Crystal record: Fr2TlGaCl6 (Fm-3m)

Fr2TlGaCl6 was built from Fr2TlInBr6 (Fm-3m; itself a constructed crystal) by replacing Br by Cl, then replacing In by Ga.

r2SCAN: meta-GGA DFT (our DFT code), gave the structure
HSE06: hybrid DFT (our DFT code), relaxed for itself
PBEsol: plane-wave DFT (VASP), relaxed for itself
PBEsol+SOC: plane-wave DFT (our DFT code), relaxed for itself

Computing times, on virtual CPUs of a shared AMD EPYC server
Method | k-points | One run
r2SCAN (our DFT code) | 4×4×4 | 34 s on 1 CPU
PBEsol (VASP) | 4×4×4 | not given
PBEsol+SOC (our DFT code) | 4×4×4 | 20 s on 2 CPUs
r2SCAN+SOC (our DFT code) | 4×4×4 | 35 s on 2 CPUs
HSE06 (our DFT code) | 2×2×2 | 28 s on 1 CPU
PBE0-1/3 (VASP) | 2×2×2 | not given
One run is the wall time to compute the 10-atom cell from scratch, at fixed geometry with those k-points, plus any analysis of its bands, orbitals and charges, which differs between methods. Semilocal runs correct the energies, forces and stresses of HSE06 (our DFT code) and PBE0-1/3 (VASP) for a coarse k-mesh, and a single run's time leaves them out.

The HSE06 k-mesh is coarse, which can put its gap about 0.05 eV off.

The crystal is cubic, Fm-3m (No. 225), with a = 10.870 Å. Its sites are Cl 24e (0, 0, 0.2807); Ga 4b (0, 0, 1/2); Tl 4a (0, 0, 0); Fr 8c (1/4, 1/4, 1/4). Tl has 6 Cl at 3.05 Å; Ga has 6 Cl at 2.38 Å.

Property | r2SCAN | HSE06 | PBEsol | PBEsol+SOC
Band gap (eV) | 2.94 | 3.61 | 2.25 | 2.14
Formation energy (eV/atom) | −1.710 | −1.564 | −1.488 | −1.487
Volume per atom (Å³) | 32.11 | 32.93 | 30.85 | 30.82
Mean static permittivity | 11.3 | n/a | 13.4 | n/a
Bulk modulus (GPa) | n/a | 19 | 23 | 23
Harmonic-mean electron mass (m_e) | 0.398 | 0.395 | 0.364 | 0.366
Harmonic-mean hole mass (m_e) | 0.77 | 0.73 | 0.70 | 0.70
Long-wavelength refractive index | 1.81 | n/a | 1.93 | n/a
Shear modulus (GPa) | n/a | 8 | 9 | 9
Debye temperature from elasticity (K) | n/a | 136 | 144 | 143
Highest TO phonon at Γ (cm⁻¹) | 286 | 283 | 279 | 277

In r2SCAN the gap is indirect; the valence edge is mainly Cl p and Tl s; the conduction edge is mainly Ga s and Tl p. PBE0-1/3 typically makes a semiconductor's gap 1.1 eV too wide. The hybrid PBE0-1/3 in the program VASP disagrees on the band gap, giving 4.89 eV.

At 0 K, r2SCAN finds no imaginary vibration at the zone centre.